Relaxed structures from a DFT study of interstitial H in amorphous In-Ga oxide (In:Ga = 1:1)

They can include metastable forms and reference structures, such as a clean host or a free molecule. Learned potentials proposed many of the starting structures, and made any amorphous part.

A periodic cell (Ga36HIn36O108, charge -1), relaxed in HSE06:
181
Lattice="13.3057 0 0 0 13.3057 0 0 0 13.3057" pbc="T T T"
O 13.09 8.792 0.017
In 10.956 13.038 0.03
In 8.777 6.2 0.119
O 11.487 10.957 0.062
O 10.241 7.726 0.288
In 0.634 1.597 0.498
O 5.328 2.631 0.65
H 1.371 9.001 0.566
In 6.022 8.344 0.729
O 8.053 4.199 0.759
Ga 11.95 4.043 0.909
O 6.723 6.328 0.883
O 6.089 10.433 0.89
Ga 9.188 2.795 1.11
O 2.188 9.191 1.084
In 3.098 7.272 1.217
Ga 2.244 11.034 1.238
Ga 7.851 0.074 1.294
O 12.731 5.661 1.286
Ga 3.586 2.611 1.423
O 9.415 12.499 1.431
O 12.162 0.565 1.495
In 1.437 5.179 1.639
In 12.323 9.888 1.699
O 9.407 9.646 1.834
O 0.126 3.165 1.909
O 8.054 1.725 2.04
O 10.597 3.53 2.014
O 0.592 11.149 2.13
O 1.353 0.513 2.231
O 9.2 6.281 2.43
O 4.671 7.986 2.366
O 3.489 11.724 2.439
O 6.479 13.012 2.427
O 2.915 3.922 2.491
Ga 9.828 7.999 2.596
Ga 13.077 12.727 2.596
O 4.075 1.352 2.676
In 7.157 5.338 2.674
O 11.699 8.159 2.672
Ga 9.657 11.245 2.726
In 6.097 1.874 2.818
In 5.558 11.203 2.857
O 5.635 3.951 3.101
Ga 2.884 0.055 3.171
O 11.439 11.32 3.237
O 1.023 6.66 3.443
In 13.011 2.115 3.648
O 8.272 3.914 3.775
In 10.156 4.645 3.817
O 6.245 9.418 3.791
Ga 4.036 4.361 3.917
Ga 12.611 7.075 3.851
O 8.354 11.34 4.007
Ga 5.141 7.799 4.14
O 12.731 0.118 4.262
O 11.939 5.435 4.268
O 6.61 6.647 4.304
O 9.259 8.493 4.348
O 3.742 6.138 4.378
Ga 7.807 9.652 4.671
O 6.801 1.563 4.773
O 11.39 2.896 4.819
O 2.442 0.248 4.904
Ga 2.082 6.67 4.945
O 5.73 12.108 4.893
O 0.935 3.13 4.95
In 7.624 13.016 5.045
Ga 11.556 12.055 5.093
Ga 7.63 3.099 5.282
O 3.935 3.303 5.412
O 12.105 7.963 5.436
O 10.098 13.262 5.375
O 1.597 8.364 5.648
O 9.118 5.637 5.689
O 4.485 8.32 5.821
Ga 10.475 8.723 5.76
O 10.523 10.547 5.82
Ga 10.541 1.656 5.88
In 12.921 4.428 5.884
Ga 7.322 6.006 5.858
O 3.014 11.064 5.998
In 2.378 2.045 6.054
O 6.587 4.324 6.153
O 1.085 5.893 6.292
Ga 2.99 9.316 6.291
O 8.97 2.529 6.363
O 12.794 11.741 6.428
O 7.84 9.788 6.473
In 4.606 12.259 6.544
In 1.442 12.462 6.532
O 0.775 1.114 7.093
In 0.115 7.715 7.064
O 7.889 12.865 7.122
In 4.82 3.996 7.195
O 11.675 5.579 7.253
Ga 9.907 5.994 7.29
O 9.736 7.865 7.307
In 9.275 11.33 7.258
O 3.232 0.23 7.374
O 6.88 6.893 7.43
O 11.201 2.027 7.599
O 3.782 5.72 7.694
In 4.704 7.513 7.862
O 3.1 2.998 7.992
O 0.191 3.859 7.955
Ga 7.692 8.711 7.994
Ga 12.982 2.068 8.143
O 2.965 8.814 8.109
O 12.264 9.11 8.201
Ga 12.54 11.011 8.217
O 1.138 11.075 8.21
In 9.394 2.794 8.398
O 5.597 11.888 8.359
O 5.873 9.069 8.498
In 2.089 4.842 8.602
O 9.093 4.901 8.602
O 10.862 11.777 8.584
Ga 6.928 13.278 8.685
O 5.456 1.194 8.818
O 0.587 6.504 8.889
O 8.885 10.026 8.889
O 6.003 4.187 8.991
Ga 12.377 5.371 8.967
In 3.376 1.241 9.189
O 7.843 1.74 9.177
In 10.463 8.488 9.29
Ga 2.068 9.955 9.281
In 7.283 5.775 9.452
Ga 5.249 10.496 9.468
O 8.199 7.733 9.653
O 12.96 1.331 9.799
Ga 6.202 2.574 9.774
O 11.007 6.518 9.767
O 3.516 10.711 10.167
O 7.784 12.673 10.212
In 9.664 11.524 10.343
O 12.982 11.564 10.322
O 12.197 4.19 10.365
O 2.877 6.562 10.368
O 5.764 6.984 10.417
O 9.884 2.807 10.483
O 1.783 3.853 10.46
Ga 1.217 7.247 10.538
O 1.042 9.056 10.549
O 2.243 13.294 10.484
Ga 0.4 13.187 10.677
O 4.174 2.285 10.904
In 10.127 4.9 10.857
Ga 6.973 8.342 10.935
O 10.802 9.582 11.047
O 6.179 10.011 10.976
O 10.403 0.009 11.283
In 8.534 1.135 11.318
In 11.608 1.951 11.273
O 6.801 2.497 11.539
O 8.053 5.313 11.457
Ga 4.306 6.534 11.483
Ga 3.141 11.992 11.499
Ga 0.391 4.427 11.62
O 0.119 6.317 11.666
In 12.778 10.12 11.729
Ga 3.05 3.538 11.856
O 4.81 12.569 11.968
O 4.547 4.78 12.091
O 8.687 11.142 12.185
O 12.993 0.48 12.284
In 5.238 1.213 12.428
In 6.641 11.46 12.397
O 7.725 8.282 12.619
O 12.651 3.153 12.695
In 6.437 4.248 12.773
O 2.001 11.576 12.825
O 7.165 0.183 12.896
O 1.758 4.429 12.942
O 10.674 5.198 12.853
O 4.381 7.725 12.861
In 9.604 9.564 12.966
O 9.818 1.73 13.057
In 12.089 6.935 13.136
O 2.708 2.003 13.232
